Relaxed crystal structures

GaAlI4 (I-4), relaxed in r2SCAN+rVV10:
{"group": "I-4", "cell": {"a": 8.437, "c": 6.927}, "sites": [["Ga", "2a", 0, 0, 0], ["Al", "2c", 0, 0.5, 0.25], ["I", "8g", 0.154, 0.3136, 0.4701]]}

InAlI4 (I-4), relaxed in r2SCAN+rVV10:
{"group": "I-4", "cell": {"a": 8.665, "c": 6.552}, "sites": [["In", "2a", 0, 0, 0], ["Al", "2c", 0, 0.5, 0.25], ["I", "8g", 0.1367, 0.3066, 0.4796]]}

PdSiI4 (I-4), relaxed in r2SCAN+rVV10:
{"group": "I-4", "cell": {"a": 6.061, "c": 11.525}, "sites": [["Pd", "2a", 0, 0, 0], ["Si", "2c", 0, 0.5, 0.25], ["I", "8g", 0.2237, 0.2514, 0.3733]]}

AuAlI4 (I-4), relaxed in r2SCAN+rVV10:
{"group": "I-4", "cell": {"a": 6.195, "c": 11.631}, "sites": [["Au", "2a", 0, 0, 0], ["Al", "2c", 0, 0.5, 0.25], ["I", "8g", 0.2248, 0.2395, 0.3713]]}
